Relaxed surfaces of Te3Bi8 (R-3m)

Miller indices refer to the conventional cell with roughly a = 4.5 Å, c = 66.8 Å. A slab's termination, or an adsorbate's site, needn't be the most stable one. Unless it was free, the lattice is the bulk crystal's, which may come from another functional.

A (1 2 -3 14) slab (64 Bi and 24 Te atoms), relaxed in r2SCAN+D4 with the first 35 atoms held:
88
Lattice="11.8413 0 0 0 23.4903 0 0 0 25.3883" pbc="T T F"
Bi 2.537 3.851 10.586
Bi 0 5.555 10.594
Bi 9.304 8.123 10.865
Bi 6.766 9.825 10.872
Bi 4.229 12.392 11.142
Bi 1.692 14.096 11.15
Te 10.996 16.709 11.435
Bi 8.458 18.461 11.457
Te 5.921 20.506 11.569
Te 0.846 0.813 11.703
Bi 3.383 22.551 11.681
Bi 10.15 3.425 11.988
Bi 7.612 5.129 11.996
Bi 5.075 7.696 12.266
Bi 2.537 9.398 12.273
Bi 0 11.966 12.544
Bi 9.304 13.67 12.552
Te 6.766 16.282 12.836
Bi 4.229 18.034 12.859
Te 1.692 20.079 12.971
Te 8.458 0.386 13.105
Bi 10.996 22.125 13.082
Bi 5.921 2.999 13.389
Bi 3.383 4.703 13.397
Bi 0.846 7.27 13.668
Bi 10.15 8.972 13.675
Bi 7.612 11.539 13.946
Bi 5.075 13.244 13.954
Te 2.537 15.856 14.238
Bi 0 17.608 14.26
Te 9.304 19.653 14.372
Bi 6.766 21.698 14.484
Te 4.229 23.45 14.506
Bi 1.692 2.572 14.791
Bi 10.996 4.276 14.799
Te 0.016 17.974 7.289
Bi 9.39 19.525 7.394
Te 6.787 21.841 7.411
Bi 4.213 0.469 7.678
Te 1.841 2.269 7.809
Bi 10.826 4.629 7.897
Bi 8.634 6.682 8.121
Bi 5.647 8.892 8.208
Bi 3.484 10.894 8.396
Te 7.569 17.604 8.639
Bi 5.143 19.596 8.644
Bi 0.43 12.922 8.691
Bi 10.257 15.159 8.824
Te 2.617 21.504 8.816
Bi 11.827 0.251 8.914
Te 9.476 2.072 8.936
Bi 10.795 10.174 9.024
Bi 6.744 4.562 9.143
Bi 1.608 8.751 9.407
Bi 4.321 6.324 9.555
Bi 8.368 12.948 9.727
Bi 0.958 18.924 9.912
Bi 5.919 14.653 10.043
Te 3.408 17.189 10.029
Bi 7.637 22.896 10.019
Te 10.136 20.879 10.056
Te 5.157 1.256 10.294
Bi 8.42 6.928 15.203
Bi 3.335 11.102 15.274
Bi 0.813 12.747 15.384
Bi 5.847 8.471 15.501
Te 10.137 15.386 15.478
Bi 7.707 16.938 15.62
Bi 9.251 1.737 15.733
Bi 2.479 20.849 15.845
Te 5.011 18.975 15.871
Te 0.083 22.879 15.92
Bi 6.886 3.601 16.175
Bi 4.06 5.871 16.206
Bi 10.829 10.334 16.392
Bi 1.788 7.835 16.528
Bi 8.504 12.233 16.75
Te 5.779 14.689 16.883
Bi 3.429 16.621 16.896
Te 0.828 18.696 17.028
Bi 10.137 20.936 17.129
Bi 5.001 1.446 17.16
Te 7.733 22.641 17.173
Bi 2.694 3.334 17.564
Bi 11.739 5.776 17.595
Bi 9.613 7.806 17.872
Bi 4.281 12.18 17.932
Bi 6.57 10.237 17.956

A (1 2 -3 14) slab (64 Bi and 24 Te atoms), relaxed in r2SCAN+D4 with the first 35 atoms held:
88
Lattice="11.8413 0 0 0 23.4903 0 0 0 25.3883" pbc="T T F"
Bi 2.537 3.851 10.586
Bi 0 5.555 10.594
Bi 9.304 8.123 10.865
Bi 6.766 9.825 10.872
Bi 4.229 12.392 11.142
Bi 1.692 14.096 11.15
Te 10.996 16.709 11.435
Bi 8.458 18.461 11.457
Te 5.921 20.506 11.569
Te 0.846 0.813 11.703
Bi 3.383 22.551 11.681
Bi 10.15 3.425 11.988
Bi 7.612 5.129 11.996
Bi 5.075 7.696 12.266
Bi 2.537 9.398 12.273
Bi 0 11.966 12.544
Bi 9.304 13.67 12.552
Te 6.766 16.282 12.836
Bi 4.229 18.034 12.859
Te 1.692 20.079 12.971
Te 8.458 0.386 13.105
Bi 10.996 22.125 13.082
Bi 5.921 2.999 13.389
Bi 3.383 4.703 13.397
Bi 0.846 7.27 13.668
Bi 10.15 8.972 13.675
Bi 7.612 11.539 13.946
Bi 5.075 13.244 13.954
Te 2.537 15.856 14.238
Bi 0 17.608 14.26
Te 9.304 19.653 14.372
Bi 6.766 21.698 14.484
Te 4.229 23.45 14.506
Bi 1.692 2.572 14.791
Bi 10.996 4.276 14.799
Te 0.032 17.986 7.28
Bi 9.399 19.539 7.385
Te 6.79 21.841 7.408
Bi 4.164 0.411 7.697
Te 1.825 2.272 7.808
Bi 10.824 4.648 7.897
Bi 8.637 6.698 8.106
Bi 5.641 8.883 8.207
Bi 3.474 10.872 8.384
Te 7.577 17.614 8.622
Bi 0.424 12.892 8.699
Bi 5.156 19.6 8.657
Bi 10.253 15.125 8.802
Te 2.612 21.516 8.783
Bi 11.812 0.255 8.902
Te 9.454 2.06 8.894
Bi 10.792 10.139 8.99
Bi 6.758 4.568 9.133
Bi 1.606 8.731 9.409
Bi 4.319 6.31 9.543
Bi 8.373 12.939 9.729
Bi 0.924 18.868 9.922
Bi 5.917 14.641 10.017
Te 3.404 17.184 10.041
Bi 7.664 22.94 9.986
Te 10.13 20.882 10.066
Te 5.155 1.254 10.302
Bi 8.406 6.912 15.177
Bi 3.337 11.111 15.275
Bi 0.793 12.727 15.378
Bi 5.841 8.469 15.49
Te 10.158 15.381 15.471
Bi 7.734 16.963 15.616
Bi 9.25 1.753 15.73
Bi 2.462 20.859 15.847
Te 5.036 19.007 15.885
Te 0.07 22.87 15.945
Bi 6.881 3.605 16.18
Bi 4.049 5.887 16.206
Bi 10.836 10.311 16.42
Bi 1.757 7.83 16.545
Bi 8.532 12.239 16.746
Te 5.836 14.745 16.911
Bi 3.48 16.677 16.88
Te 0.843 18.687 17.041
Bi 10.124 20.92 17.147
Bi 5.005 1.453 17.186
Te 7.714 22.608 17.181
Bi 2.702 3.339 17.563
Bi 11.708 5.773 17.612
Bi 9.551 7.765 17.864
Bi 6.585 10.255 17.946
Bi 4.325 12.224 17.908

A (1 2 -3 14) slab (64 Bi and 24 Te atoms), relaxed in r2SCAN+D4 with the first 33 atoms held:
88
Lattice="11.8413 0 0 0 23.4903 0 0 0 25.5608" pbc="T T F"
Bi 2.537 9.828 10.73
Bi 0 11.53 10.738
Bi 9.304 14.098 11.008
Bi 6.766 15.802 11.016
Te 4.229 18.414 11.3
Bi 1.692 20.166 11.323
Te 10.996 22.211 11.435
Bi 8.458 0.766 11.546
Te 5.921 2.518 11.569
Bi 3.383 5.13 11.853
Bi 0.846 6.835 11.861
Bi 10.15 9.402 12.132
Bi 7.612 11.104 12.139
Bi 5.075 13.671 12.41
Bi 2.537 15.375 12.418
Te 0 17.988 12.702
Bi 9.304 19.74 12.725
Te 6.766 21.785 12.836
Bi 4.229 0.34 12.948
Te 1.692 2.092 12.971
Bi 10.996 4.704 13.255
Bi 8.458 6.408 13.263
Bi 5.921 8.975 13.533
Bi 3.383 10.678 13.541
Bi 0.846 13.245 13.811
Bi 10.15 14.949 13.819
Te 7.612 17.561 14.104
Bi 5.075 19.313 14.126
Te 2.537 21.359 14.238
Bi 0 23.404 14.35
Te 9.304 1.665 14.372
Bi 6.766 4.278 14.656
Bi 4.229 5.982 14.664
Te 0.028 23.426 7.346
Bi 9.352 1.818 7.561
Te 6.933 3.932 7.669
Bi 4.03 6.275 7.814
Bi 1.859 8.311 8.019
Bi 10.795 10.661 7.996
Bi 8.597 12.628 8.258
Bi 5.676 14.914 8.332
Bi 3.45 16.868 8.578
Te 0.791 19.289 8.625
Bi 10.292 21.091 8.577
Te 7.662 23.197 8.706
Bi 5.076 1.922 8.787
Te 2.672 3.723 8.831
Bi 11.785 6.23 9.027
Bi 6.678 10.551 9.296
Bi 9.444 8.129 9.371
Bi 1.535 14.792 9.62
Bi 4.298 12.384 9.689
Bi 0.886 1.086 9.917
Te 8.341 18.876 9.891
Bi 5.881 20.517 9.882
Bi 10.995 16.64 10.042
Te 10.256 2.92 10.141
Bi 7.658 5.556 10.173
Te 3.435 22.708 10.234
Bi 5.16 7.218 10.458
Bi 1.684 8.626 15.123
Bi 10.986 10.222 15.267
Bi 8.407 12.862 15.255
Te 3.309 17.124 15.362
Bi 5.882 14.476 15.516
Te 10.209 20.853 15.549
Bi 2.524 3.421 15.6
Bi 7.539 22.688 15.658
Bi 0.884 18.987 15.798
Te 5.168 1.053 16.024
Bi 0.144 5.274 16.043
Bi 9.185 7.609 16.033
Bi 4.094 11.976 16.33
Bi 6.856 9.515 16.387
Bi 1.777 13.891 16.647
Te 10.89 16.466 16.736
Bi 8.459 18.325 16.828
Te 5.852 20.302 17.036
Bi 3.269 22.501 16.966
Te 0.979 0.855 17.071
Bi 10.084 3.143 17.063
Bi 7.815 5.064 17.389
Bi 4.968 7.454 17.456
Bi 2.826 9.467 17.816
Bi 11.731 11.86 17.822
Bi 9.546 13.906 17.856
Te 6.599 16.198 18.046
Bi 4.187 17.842 18.012

A (21-34) slab (64 Bi and 24 Te atoms), relaxed in r2SCAN+D4 with the first 36 atoms held:
88
Lattice="11.8413 0 0 -1.6916 22.5582 0 0 0 27.2582" pbc="T T F"
Te 7.612 18.858 11.271
Te 0 0 11.44
Te 2.537 3.7 11.608
Bi 5.075 7.941 11.73
Bi 7.612 12.134 11.856
Bi 10.15 16.328 11.981
Bi 0.846 20.619 12.099
Bi 5.075 2.066 12.241
Bi 7.612 6.357 12.358
Bi 10.15 10.551 12.483
Bi 0.846 14.744 12.609
Te 3.383 18.985 12.731
Te 7.612 0.127 12.899
Te 10.15 3.827 13.068
Bi 0.846 8.068 13.189
Bi 3.383 12.26 13.315
Bi 5.921 16.455 13.441
Bi 8.458 20.746 13.558
Bi 0.846 2.193 13.7
Bi 3.383 6.484 13.817
Bi 5.921 10.678 13.943
Bi 8.458 14.87 14.069
Te -0.846 19.111 14.19
Te 3.383 0.254 14.359
Te 5.921 3.954 14.527
Bi 8.458 8.195 14.649
Bi -0.846 12.387 14.775
Bi 1.692 16.582 14.9
Bi 4.229 20.873 15.018
Bi 8.458 2.32 15.16
Bi 10.996 6.611 15.277
Bi 1.692 10.805 15.402
Bi 4.229 14.997 15.528
Te 6.766 19.238 15.65
Te 10.996 0.381 15.818
Te 1.692 4.081 15.987
Te 3.334 3.42 7.353
Bi -0.853 16.241 7.974
Bi 5.693 1.782 8.103
Te 6.76 22.34 8.551
Te 10.985 3.564 8.713
Bi 1.151 14.077 8.672
Bi 1.667 7.828 8.976
Bi 4.254 12.032 9.094
Bi 1.591 2.04 9.253
Bi 6.662 16.516 9.313
Bi 9.296 20.173 9.271
Bi 3.896 6.002 9.628
Bi 9.043 14.704 9.665
Te -0.062 18.619 9.702
Bi 6.411 10.212 9.825
Te 2.564 22.478 9.846
Bi -0.303 11.56 9.857
Te 6.788 3.611 10.158
Bi 9.368 1.889 10.543
Bi 9.346 8.153 10.531
Bi 2.479 16.104 10.474
Bi 5.174 20.772 10.555
Bi 2.341 10.396 10.805
Bi -0.124 6.294 10.877
Bi 5.044 14.586 11.059
Bi 4.326 8.388 16.221
Bi 6.749 12.483 16.463
Bi 9.36 16.534 16.481
Bi 4.143 2.196 16.688
Bi -0.061 21.047 16.722
Bi 6.832 6.745 16.783
Bi -0.103 14.655 16.774
Bi 9.33 10.934 17.069
Te 2.526 19.338 17.12
Te 6.739 0.465 17.392
Te 9.378 4.284 17.54
Bi 5.397 16.975 17.579
Bi 0.279 8.268 17.672
Bi 2.704 12.454 17.801
Bi 0.021 2.692 17.952
Bi 2.713 6.502 17.972
Bi 7.715 20.904 18.016
Bi 5.091 10.746 18.308
Bi 7.5 15.046 18.325
Te 10.163 19.417 18.588
Te 2.541 0.617 18.696
Bi 8.001 8.534 18.887
Bi 10.563 12.794 19.131
Bi 3.617 21.188 19.162
Bi 10.206 6.583 19.347
Bi 0.913 10.869 19.604
Te 5.979 19.606 19.968

A (21-31) slab (56 Bi and 21 Te atoms), relaxed in r2SCAN+D4 with the first 31 atoms held:
77
Lattice="11.8413 0 0 2.5374 22.4788 0 0 0 25.9054" pbc="T T F"
Bi 0.846 2.042 10.957
Te 3.383 18.861 11.08
Bi 3.383 12.113 11.226
Bi 3.383 6.316 11.352
Te 3.383 0.064 11.488
Bi 5.921 16.29 11.624
Bi 5.921 10.493 11.75
Te 5.921 3.745 11.896
Bi 8.458 20.564 12.019
Bi 8.458 14.668 12.148
Bi 8.458 7.97 12.293
Bi 8.458 2.073 12.421
Te 10.996 18.893 12.544
Bi 10.996 12.145 12.691
Bi 10.996 6.348 12.817
Te 10.996 0.095 12.953
Bi 13.533 16.322 13.089
Bi 1.692 10.525 13.215
Te 1.692 3.777 13.361
Bi 4.229 20.596 13.484
Bi 4.229 14.7 13.612
Bi 4.229 8.001 13.758
Bi 4.229 2.105 13.886
Te 6.766 18.924 14.009
Bi 6.766 12.176 14.156
Bi 6.766 6.38 14.281
Te 6.766 0.127 14.417
Bi 9.304 16.354 14.553
Bi 9.304 10.557 14.679
Te 9.304 3.809 14.826
Bi 11.841 20.628 14.949
Bi 6.64 16.652 7.548
Te 6.802 3.723 7.667
Bi 8.892 14.652 7.821
Bi 9.185 2.087 8.336
Bi 11.929 12.3 8.425
Te 11.839 0.049 8.661
Bi 2.407 16.636 9.026
Te 2.525 3.866 9.134
Bi 2.246 10.348 9.055
Bi 4.802 14.87 9.153
Bi 5.011 20.495 9.258
Bi 4.954 2.289 9.398
Te 7.5 18.771 9.512
Bi 5.169 8.135 9.674
Bi 7.666 12.567 9.915
Te 7.66 0.113 10.098
Bi 10.001 10.717 10.068
Bi 10.058 16.276 10.066
Bi 7.324 6.102 10.16
Te 10.188 3.836 10.548
Bi 12.573 14.602 10.545
Bi 12.727 20.763 10.495
Bi 0.977 8.124 11.029
Bi 11.711 14.546 14.877
Bi 11.802 1.906 15.41
Bi 11.956 8.068 15.36
Te 2.499 18.833 15.358
Bi 5.363 16.568 15.745
Te 2.489 0.078 15.808
Bi 2.63 6.394 15.839
Bi 2.686 11.953 15.837
Bi 5.021 10.102 15.991
Bi 7.518 14.535 16.232
Te 5.187 3.898 16.393
Bi 7.733 20.38 16.507
Bi 7.676 2.175 16.648
Bi 7.885 7.8 16.752
Te 10.162 18.804 16.771
Bi 10.281 6.034 16.879
Bi 10.441 12.321 16.851
Te 10.152 0.142 17.245
Bi 12.599 10.369 17.48
Bi 3.502 20.582 17.569
Bi 3.795 8.018 18.084
Te 5.885 18.947 18.238
Bi 6.047 6.017 18.357

A (21-31) slab (56 Bi and 21 Te atoms), relaxed in r2SCAN+D4 with the first 31 atoms held:
77
Lattice="11.8413 0 0 2.5374 22.4788 0 0 0 25.9054" pbc="T T F"
Bi 0.846 2.042 10.957
Te 3.383 18.861 11.08
Bi 3.383 12.113 11.226
Bi 3.383 6.316 11.352
Te 3.383 0.064 11.488
Bi 5.921 16.29 11.624
Bi 5.921 10.493 11.75
Te 5.921 3.745 11.896
Bi 8.458 20.564 12.019
Bi 8.458 14.668 12.148
Bi 8.458 7.97 12.293
Bi 8.458 2.073 12.421
Te 10.996 18.893 12.544
Bi 10.996 12.145 12.691
Bi 10.996 6.348 12.817
Te 10.996 0.095 12.953
Bi 13.533 16.322 13.089
Bi 1.692 10.525 13.215
Te 1.692 3.777 13.361
Bi 4.229 20.596 13.484
Bi 4.229 14.7 13.612
Bi 4.229 8.001 13.758
Bi 4.229 2.105 13.886
Te 6.766 18.924 14.009
Bi 6.766 12.176 14.156
Bi 6.766 6.38 14.281
Te 6.766 0.127 14.417
Bi 9.304 16.354 14.553
Bi 9.304 10.557 14.679
Te 9.304 3.809 14.826
Bi 11.841 20.628 14.949
Bi 6.643 16.638 7.553
Te 6.771 3.761 7.688
Bi 8.897 14.646 7.83
Bi 9.137 2.055 8.352
Bi 11.94 12.3 8.447
Te 11.82 0.072 8.664
Bi 2.406 16.635 8.933
Bi 2.252 10.346 9.043
Te 2.515 3.849 9.121
Bi 4.79 14.872 9.157
Bi 5.014 20.468 9.242
Bi 4.939 2.271 9.395
Te 7.492 18.775 9.505
Bi 5.173 8.117 9.678
Bi 7.668 12.556 9.907
Te 7.65 0.101 10.018
Bi 10.007 10.711 10.062
Bi 10.058 16.278 10.074
Bi 7.328 6.087 10.158
Bi 12.603 14.654 10.537
Bi 12.735 20.759 10.484
Te 10.175 3.831 10.554
Bi 0.98 8.139 11.048
Bi 11.707 14.531 14.857
Bi 11.794 1.91 15.421
Bi 11.926 8.016 15.369
Te 2.513 18.838 15.351
Bi 5.359 16.582 15.747
Bi 2.629 6.392 15.831
Bi 2.681 11.959 15.844
Te 2.499 0.09 15.887
Bi 5.019 10.113 15.998
Bi 7.514 14.552 16.227
Te 5.195 3.895 16.4
Bi 7.748 20.399 16.51
Bi 7.673 2.202 16.663
Bi 7.897 7.798 16.749
Te 10.173 18.821 16.784
Bi 10.435 12.324 16.862
Bi 10.282 6.035 16.973
Te 10.171 0.118 17.242
Bi 12.588 10.37 17.458
Bi 3.55 20.615 17.554
Bi 3.79 8.024 18.075
Te 5.916 18.909 18.217
Bi 6.044 6.031 18.353

A (0 1 -1 41) slab (56 Bi and 21 Te atoms), relaxed in r2SCAN+D4:
77
Lattice="4.4756 0 0 2.2378 57.5418 0 0 0 28.285" pbc="T T F"
Te 4.476 7.441 7.506
Bi 2.238 9.251 8.643
Bi 4.476 38.897 8.763
Te 2.238 3.914 8.851
Bi 4.476 50.126 8.887
Bi 4.476 27.602 9.672
Bi 2.238 40.662 9.733
Bi 4.476 5.686 9.909
Te 4.476 11.151 9.959
Bi 2.238 51.855 10.034
Bi 2.238 46.495 10.1
Te 4.476 0.395 10.228
Bi 2.238 35.298 10.247
Bi 2.238 29.377 10.669
Bi 2.238 24.018 11.16
Bi 4.476 37.093 11.236
Bi 4.476 48.224 11.227
Bi 2.238 2.135 11.345
Te 2.238 7.708 11.331
Bi 2.238 13.364 11.383
Bi 4.476 43.066 11.501
Te 4.476 54.337 11.596
Bi 4.476 31.843 11.867
Bi 4.476 25.814 12.145
Te 4.476 15.137 12.238
Bi 4.476 9.701 12.565
Bi 2.238 44.804 12.627
Bi 2.238 56.1 12.74
Te 4.476 4.063 12.837
Bi 4.476 20.565 12.848
Bi 2.238 33.659 12.819
Bi 2.238 39.578 12.827
Te 2.238 50.735 12.827
Te 2.238 11.52 13.718
Bi 2.238 28.265 13.714
Bi 2.238 22.387 13.754
Bi 4.476 41.323 13.958
Te 2.238 0.452 14.142
Bi 4.476 52.489 14.073
Bi 2.238 5.956 14.212
Bi 2.238 17.122 14.327
Bi 4.476 36.058 14.531
Bi 4.476 30.18 14.571
Te 4.476 46.925 14.567
Bi 2.238 37.88 15.437
Te 2.238 54.382 15.448
Bi 4.476 2.345 15.545
Te 4.476 7.71 15.458
Bi 4.476 18.867 15.458
Bi 4.476 24.786 15.466
Bi 4.476 13.641 15.658
Bi 2.238 48.744 15.72
Te 2.238 43.308 16.047
Bi 2.238 32.631 16.14
Bi 2.238 26.602 16.418
Te 2.238 4.108 16.689
Bi 2.238 15.379 16.784
Bi 4.476 45.081 16.902
Bi 4.476 56.31 16.94
Bi 2.238 21.352 17.049
Te 4.476 50.736 16.954
Bi 2.238 10.221 17.058
Bi 4.476 34.427 17.125
Bi 4.476 29.068 17.616
Bi 4.476 23.147 18.038
Te 4.476 0.508 18.057
Bi 4.476 11.95 18.185
Bi 4.476 6.59 18.251
Te 2.238 47.294 18.326
Bi 2.238 52.759 18.375
Bi 4.476 17.783 18.552
Bi 2.238 30.843 18.613
Bi 2.238 8.319 19.398
Te 4.476 54.531 19.434
Bi 2.238 19.548 19.522
Bi 4.476 49.194 19.642
Te 2.238 51.004 20.779

A (10-10) slab (64 Bi and 24 Te atoms), relaxed in r2SCAN+D4 with the first 44 atoms held:
88
Lattice="4.4756 0 0 0 67.4204 0 0 0 28.6719" pbc="T T F"
Te 0 3.672 12.398
Bi 0 10.421 12.398
Bi 0 16.22 12.398
Te 0 22.473 12.398
Bi 0 28.727 12.398
Bi 0 34.525 12.398
Te 0 41.275 12.398
Bi 0 46.936 12.398
Bi 0 52.833 12.398
Bi 0 59.534 12.398
Bi 0 65.431 12.398
Bi 2.238 1.989 13.69
Bi 2.238 7.887 13.69
Bi 2.238 14.587 13.69
Bi 2.238 20.484 13.69
Te 2.238 26.145 13.69
Bi 2.238 32.895 13.69
Bi 2.238 38.693 13.69
Te 2.238 44.947 13.69
Bi 2.238 51.201 13.69
Bi 2.238 56.999 13.69
Te 2.238 63.749 13.69
Te 0 0 14.982
Bi 0 6.254 14.982
Bi 0 12.052 14.982
Te 0 18.802 14.982
Bi 0 24.463 14.982
Bi 0 30.36 14.982
Bi 0 37.06 14.982
Bi 0 42.958 14.982
Te 0 48.619 14.982
Bi 0 55.368 14.982
Bi 0 61.167 14.982
Te 2.238 3.672 16.274
Bi 2.238 10.421 16.274
Bi 2.238 16.22 16.274
Te 2.238 22.473 16.274
Bi 2.238 28.727 16.274
Bi 2.238 34.525 16.274
Te 2.238 41.275 16.274
Bi 2.238 46.936 16.274
Bi 2.238 52.833 16.274
Bi 2.238 59.534 16.274
Bi 2.238 65.431 16.274
Te 0 48.842 7.419
Bi 2.238 53.364 8.473
Bi 2.238 35.154 8.576
Bi 2.238 47.318 8.601
Te 2.238 3.84 8.693
Bi 0 51.62 9.543
Bi 0 33.386 9.563
Bi 0 2.219 9.806
Bi 0 57.341 9.844
Bi 0 8.44 9.894
Bi 0 39.374 10.026
Te 0 45.035 9.994
Te 0 26.51 10.121
Bi 2.238 6.607 10.847
Bi 2.238 55.534 10.821
Bi 2.238 37.433 10.865
Bi 2.238 24.694 11.072
Bi 2.238 43.124 11.148
Te 2.238 0.052 11.334
Te 2.238 48.77 11.266
Bi 2.238 12.245 11.359
Bi 2.238 30.585 11.371
Bi 2.238 61.478 11.532
Bi 0 50.895 17.142
Bi 0 14.397 17.323
Bi 0 32.692 17.291
Te 0 44.898 17.32
Te 0 63.595 17.406
Bi 0 1.83 17.525
Bi 0 20.249 17.605
Bi 0 7.496 17.722
Bi 0 38.324 17.794
Bi 0 56.828 17.858
Bi 2.238 5.599 18.577
Te 2.238 18.447 18.553
Te 2.238 67.325 18.666
Bi 2.238 36.487 18.759
Bi 2.238 55.02 18.831
Bi 2.238 42.725 18.876
Bi 2.238 60.745 19.131
Te 0 41.121 19.984
Bi 0 65.046 20.069
Bi 0 59.001 20.202
Te 2.238 63.517 21.247

A (10-10) slab (96 Bi and 36 Te atoms), relaxed in r2SCAN+D4 with the first 44 atoms held:
132
Lattice="4.4756 0 0 0 67.4204 0 0 0 33.8399" pbc="T T F"
Te 0 0 14.982
Bi 0 6.254 14.982
Bi 0 12.052 14.982
Te 0 18.802 14.982
Bi 0 24.463 14.982
Bi 0 30.36 14.982
Bi 0 37.06 14.982
Bi 0 42.958 14.982
Te 0 48.619 14.982
Bi 0 55.368 14.982
Bi 0 61.167 14.982
Te 2.238 3.672 16.274
Bi 2.238 10.421 16.274
Bi 2.238 16.22 16.274
Te 2.238 22.473 16.274
Bi 2.238 28.727 16.274
Bi 2.238 34.525 16.274
Te 2.238 41.275 16.274
Bi 2.238 46.936 16.274
Bi 2.238 52.833 16.274
Bi 2.238 59.534 16.274
Bi 2.238 65.431 16.274
Bi 0 1.989 17.566
Bi 0 7.887 17.566
Bi 0 14.587 17.566
Bi 0 20.484 17.566
Te 0 26.145 17.566
Bi 0 32.895 17.566
Bi 0 38.693 17.566
Te 0 44.947 17.566
Bi 0 51.201 17.566
Bi 0 56.999 17.566
Te 0 63.749 17.566
Te 2.238 0 18.858
Bi 2.238 6.254 18.858
Bi 2.238 12.052 18.858
Te 2.238 18.802 18.858
Bi 2.238 24.463 18.858
Bi 2.238 30.36 18.858
Bi 2.238 37.06 18.858
Bi 2.238 42.958 18.858
Te 2.238 48.619 18.858
Bi 2.238 55.368 18.858
Bi 2.238 61.167 18.858
Te 0 48.979 7.399
Bi 2.238 47.405 8.52
Bi 2.238 53.659 8.579
Te 2.238 3.964 8.729
Bi 2.238 35.603 8.657
Bi 0 33.746 9.522
Bi 0 51.895 9.612
Te 0 45.046 9.782
Bi 0 57.545 9.844
Bi 0 2.388 9.864
Bi 0 8.406 9.873
Bi 0 39.24 9.861
Te 0 26.364 10.036
Bi 2.238 43.086 10.942
Bi 2.238 6.703 11.005
Bi 2.238 30.773 11.028
Bi 2.238 55.805 10.955
Bi 2.238 12.493 11.115
Bi 2.238 37.546 11.078
Bi 2.238 61.591 11.13
Te 2.238 0.059 11.157
Bi 2.238 24.799 11.225
Te 2.238 48.71 11.2
Bi 0 10.684 12.126
Bi 0 29.039 12.145
Te 0 41.213 12.132
Bi 0 59.749 12.156
Bi 0 46.85 12.258
Bi 0 65.515 12.338
Bi 0 34.675 12.412
Te 0 3.775 12.512
Te 0 22.547 12.496
Bi 0 53.107 12.479
Bi 0 16.628 12.605
Bi 2.238 32.846 13.418
Te 2.238 63.58 13.407
Bi 2.238 14.738 13.481
Te 2.238 44.801 13.532
Bi 2.238 1.91 13.581
Bi 2.238 51.369 13.58
Bi 2.238 20.627 13.703
Bi 2.238 7.99 13.858
Te 2.238 26.301 13.852
Bi 2.238 57.115 13.901
Bi 2.238 38.879 13.988
Bi 0 10.305 19.938
Te 0 41.148 20.013
Bi 0 59.43 19.982
Bi 0 28.658 20.1
Bi 0 46.798 20.123
Bi 0 16.052 20.261
Te 0 22.573 20.302
Bi 0 65.51 20.26
Te 0 3.84 20.434
Bi 0 34.398 20.414
Bi 0 52.687 20.357
Bi 2.238 50.795 21.231
Bi 2.238 32.564 21.342
Te 2.238 44.852 21.31
Te 2.238 63.645 21.328
Bi 2.238 14.313 21.362
Bi 2.238 1.905 21.502
Bi 2.238 20.545 21.59
Bi 2.238 7.671 21.683
Te 2.238 26.135 21.658
Bi 2.238 38.339 21.682
Bi 2.238 56.731 21.715
Te 0 18.679 22.648
Bi 0 42.624 22.635
Bi 0 5.829 22.71
Bi 0 36.57 22.735
Bi 0 54.921 22.727
Te 0 67.361 22.683
Bi 0 29.955 22.85
Bi 0 60.712 22.837
Bi 0 11.614 22.886
Bi 0 24.293 22.884
Te 2.238 41.086 23.836
Bi 2.238 28.144 23.869
Bi 2.238 9.874 23.998
Bi 2.238 59.009 23.967
Bi 2.238 65.03 23.976
Te 2.238 22.35 24.064
Bi 2.238 15.524 24.231
Te 0 63.456 25.113
Bi 0 13.759 25.262
Bi 0 19.984 25.326
Te 2.238 18.412 26.451
